Relaxed structures: Hf2Ni3Cu4

Films of Hf2Ni3Cu4 with (001) faces were cut to different thicknesses. Each has the bulk's composition, and bare surfaces. Indices refer to the conventional cell of the ordered crystal (C2/m). The in-plane lattice was held at the bulk's, and all atoms relaxed.

Hf2Ni3Cu4 (C2/m), relaxed in PBEsol:
{"group": "C2/m", "cell": {"a": 4.721, "b": 8.13, "c": 6.249, "beta": 105.53}, "sites": [["Cu", "8j", 0.1255, 0.1625, 0.3463], ["Hf", "4i", 0.0919, 0.5, 0.2509], ["Ni", "2a", 0, 0, 0], ["Ni", "4e", 0.25, 0.25, 0]]}

Hf2Ni3Cu4 (C2/m), relaxed in r2SCAN+rVV10:
{"group": "C2/m", "cell": {"a": 4.719, "b": 8.139, "c": 6.261, "beta": 105.66}, "sites": [["Cu", "8j", 0.1263, 0.1626, 0.3463], ["Hf", "4i", 0.0927, 0.5, 0.2508], ["Ni", "2a", 0, 0, 0], ["Ni", "4e", 0.25, 0.25, 0]]}

The (001) surface of Hf2Ni3Cu4 (C2/m), 6.0 Å film, relaxed in r2SCAN:
9
Lattice="4.7207 -0.0033 0 -2.3431 4.0982 0 0 0 17.1698" pbc="T T F"
Cu 2.019 0.769 6.522
Cu -0.333 2.134 6.522
Hf 2.032 3.499 7.069
Ni 3.203 1.45 8.585
Ni 0.843 1.451 8.585
Ni -0.329 3.501 8.585
Hf 2.032 3.499 10.101
Cu 2.019 0.769 10.648
Cu -0.333 2.134 10.648

The (001) surface of Hf2Ni3Cu4 (C2/m), 6.0 Å film, relaxed in PBEsol:
9
Lattice="4.7007 0 0 -2.3303 4.0824 0 0 0 17.1698" pbc="T T F"
Cu 2.01 0.768 6.526
Cu -0.33 2.126 6.526
Hf 2.025 3.488 7.075
Ni 0.84 1.447 8.585
Ni 3.191 1.447 8.585
Ni -0.325 3.488 8.585
Hf 2.025 3.488 10.094
Cu 2.01 0.768 10.644
Cu -0.33 2.126 10.644

The (001) surface of Hf2Ni3Cu4 (C2/m), 6.0 Å film, relaxed in r2SCAN+rVV10:
9
Lattice="4.7038 -0.003 0 -2.3345 4.0837 0 0 0 17.1698" pbc="T T F"
Cu 2.011 0.766 6.525
Cu -0.332 2.127 6.525
Hf 2.025 3.487 7.07
Ni 0.84 1.446 8.585
Ni 3.192 1.445 8.585
Ni -0.327 3.488 8.585
Hf 2.025 3.487 10.099
Cu 2.011 0.766 10.645
Cu -0.332 2.127 10.645

The (001) surface of Hf2Ni3Cu4 (C2/m), 12.0 Å film, relaxed in r2SCAN:
18
Lattice="4.7207 -0.0033 0 -2.3431 4.0982 0 0 0 23.1912" pbc="T T F"
Cu 2.025 0.776 6.501
Cu -0.33 2.143 6.501
Hf 2.035 3.505 7.098
Ni 3.226 1.432 8.556
Ni 0.86 1.481 8.558
Ni -0.355 3.512 8.556
Hf 2.018 3.476 10.115
Cu 1.987 0.772 10.666
Cu -0.315 2.108 10.666
Cu 2.843 2.247 12.525
Cu 0.542 3.583 12.525
Hf 0.51 0.879 13.077
Ni 2.884 0.843 14.635
Ni -0.698 2.922 14.635
Ni 1.668 2.873 14.633
Hf 0.493 0.849 16.093
Cu 2.859 2.211 16.69
Cu 0.503 3.579 16.69

The (001) surface of Hf2Ni3Cu4 (C2/m), 12.0 Å film, relaxed in PBEsol:
18
Lattice="4.7007 0 0 -2.3303 4.0824 0 0 0 23.1912" pbc="T T F"
Cu 2.021 0.781 6.521
Cu -0.323 2.143 6.521
Hf 2.033 3.502 7.12
Ni 3.224 1.424 8.572
Ni 0.868 1.495 8.573
Ni -0.362 3.506 8.572
Hf 2.016 3.472 10.126
Cu 1.981 0.776 10.67
Cu -0.308 2.105 10.67
Cu 2.829 2.236 12.521
Cu 0.54 3.565 12.521
Hf 0.505 0.87 13.065
Ni 2.882 0.836 14.619
Ni 1.653 2.846 14.618
Ni -0.703 2.917 14.619
Hf 0.487 0.839 16.071
Cu 2.844 2.199 16.67
Cu 0.5 3.56 16.67

The (001) surface of Hf2Ni3Cu4 (C2/m), 12.0 Å film, relaxed in r2SCAN+rVV10:
18
Lattice="4.7038 -0.003 0 -2.3345 4.0837 0 0 0 23.1912" pbc="T T F"
Cu 2.017 0.773 6.514
Cu -0.329 2.135 6.514
Hf 2.028 3.493 7.109
Ni 3.214 1.427 8.566
Ni 0.856 1.475 8.569
Ni -0.354 3.499 8.566
Hf 2.011 3.464 10.121
Cu 1.98 0.769 10.669
Cu -0.314 2.1 10.669
Cu 2.833 2.239 12.522
Cu 0.54 3.571 12.522
Hf 0.508 0.875 13.07
Ni 2.873 0.841 14.625
Ni -0.694 2.912 14.625
Ni 1.663 2.865 14.622
Hf 0.492 0.847 16.082
Cu 2.849 2.204 16.677
Cu 0.502 3.567 16.677

The (001) surface of Hf2Ni3Cu4 (C2/m), 18.1 Å film, relaxed in r2SCAN:
27
Lattice="4.7207 -0.0033 0 -2.3431 4.0982 0 0 0 29.2125" pbc="T T F"
Cu 2.007 0.748 6.488
Cu -0.345 2.114 6.488
Hf 2.018 3.476 7.077
Ni 3.208 1.414 8.541
Ni 0.843 1.452 8.546
Ni -0.363 3.487 8.541
Hf 2.01 3.462 10.092
Cu 1.975 0.756 10.653
Cu -0.323 2.09 10.653
Cu 2.841 2.248 12.511
Cu 0.544 3.582 12.511
Hf 0.508 0.875 13.088
Ni 2.857 0.854 14.606
Ni -0.675 2.905 14.606
Ni 1.686 2.903 14.606
Hf 0.486 0.836 16.125
Cu 2.827 2.224 16.701
Cu 0.53 3.558 16.701
Cu 3.739 0.952 18.56
Cu -1.027 3.719 18.56
Hf 1.361 2.344 19.12
Ni 0.15 0.259 20.666
Ni 2.506 0.294 20.672
Ni -0.987 2.322 20.672
Hf 1.353 2.33 22.136
Cu 3.707 0.96 22.724
Cu -1.004 3.695 22.724

The (001) surface of Hf2Ni3Cu4 (C2/m), 18.1 Å film, relaxed in PBEsol:
27
Lattice="4.7007 0 0 -2.3303 4.0824 0 0 0 29.2125" pbc="T T F"
Cu 2.005 0.76 6.522
Cu -0.334 2.118 6.522
Hf 2.019 3.478 7.114
Ni 3.207 1.415 8.571
Ni 0.853 1.468 8.576
Ni -0.361 3.487 8.571
Hf 2.011 3.464 10.119
Cu 1.974 0.767 10.672
Cu -0.312 2.094 10.672
Cu 2.83 2.244 12.521
Cu 0.546 3.571 12.521
Hf 0.507 0.873 13.092
Ni 2.846 0.853 14.606
Ni -0.67 2.894 14.606
Ni 1.68 2.894 14.606
Hf 0.484 0.833 16.12
Cu 2.815 2.218 16.691
Cu 0.531 3.544 16.691
Cu 3.718 0.939 18.541
Cu -1.028 3.694 18.541
Hf 1.35 2.324 19.094
Ni 0.138 0.238 20.637
Ni 2.484 0.291 20.641
Ni -0.979 2.301 20.641
Hf 1.342 2.311 22.098
Cu 3.686 0.946 22.69
Cu -1.005 3.67 22.69

The (001) surface of Hf2Ni3Cu4 (C2/m), 18.1 Å film, relaxed in r2SCAN+rVV10:
27
Lattice="4.7038 -0.003 0 -2.3345 4.0837 0 0 0 29.2125" pbc="T T F"
Cu 1.999 0.745 6.513
Cu -0.344 2.105 6.513
Hf 2.011 3.463 7.1
Ni 0.84 1.447 8.568
Ni 3.196 1.408 8.563
Ni -0.362 3.474 8.563
Hf 2.003 3.45 10.11
Cu 1.968 0.753 10.668
Cu -0.322 2.083 10.668
Cu 2.831 2.24 12.519
Cu 0.542 3.568 12.519
Hf 0.506 0.871 13.091
Ni 2.847 0.851 14.606
Ni -0.672 2.894 14.606
Ni 1.68 2.893 14.606
Hf 0.485 0.835 16.121
Cu 2.818 2.217 16.694
Cu 0.529 3.546 16.694
Cu 3.726 0.949 18.545
Cu -1.023 3.706 18.545
Hf 1.357 2.336 19.102
Ni 0.15 0.259 20.644
Ni 2.498 0.294 20.649
Ni -0.983 2.315 20.649
Hf 1.349 2.323 22.113
Cu 3.695 0.958 22.7
Cu -1 3.684 22.7
